Relaxed structures: MgBr2 on ZrSe2

In the stack, the two sheets are strained by up to about 3% to share a cell.

The stack (Br14Mg7Se14Zr7), relaxed in r2SCAN+rVV10:
42
Lattice="10.0804 0 0 -5.0402 8.7299 0 0 0 23.7081" pbc="T T F"
Se 4.32 0.831 7.004
Se 0.72 2.08 7.003
Se 7.201 3.325 7.004
Se 3.6 4.572 7.003
Se 0.001 5.82 7.003
Se -3.6 7.066 7.003
Se 2.879 8.314 7.003
Zr -0.001 0 8.562
Zr 6.48 1.248 8.564
Zr 2.881 2.495 8.564
Zr -0.718 3.741 8.566
Zr 5.759 4.987 8.563
Zr 2.158 6.237 8.566
Zr -1.44 7.481 8.565
Se 2.157 0.419 10.116
Se 8.636 1.66 10.123
Se 5.041 2.91 10.13
Se 1.438 4.156 10.131
Se -2.157 5.407 10.125
Se 4.322 6.648 10.116
Se 0.72 7.898 10.129
Br 6.07 1.002 13.686
Br -0.4 2.25 13.693
Br 3.189 3.496 13.686
Br 6.784 4.743 13.691
Br 0.309 5.989 13.682
Br 3.907 7.242 13.701
Br -2.567 8.477 13.702
Mg 0.312 0.163 15.218
Mg 3.901 1.425 15.212
Mg 7.512 2.665 15.192
Mg 1.028 3.914 15.208
Mg 4.629 5.16 15.21
Mg -1.84 6.406 15.216
Mg 1.75 7.649 15.207
Br 8.229 0.588 16.712
Br 1.749 1.833 16.716
Br 5.351 3.08 16.712
Br -1.13 4.326 16.712
Br 2.469 5.574 16.714
Br 6.071 6.82 16.715
Br -0.409 8.069 16.714
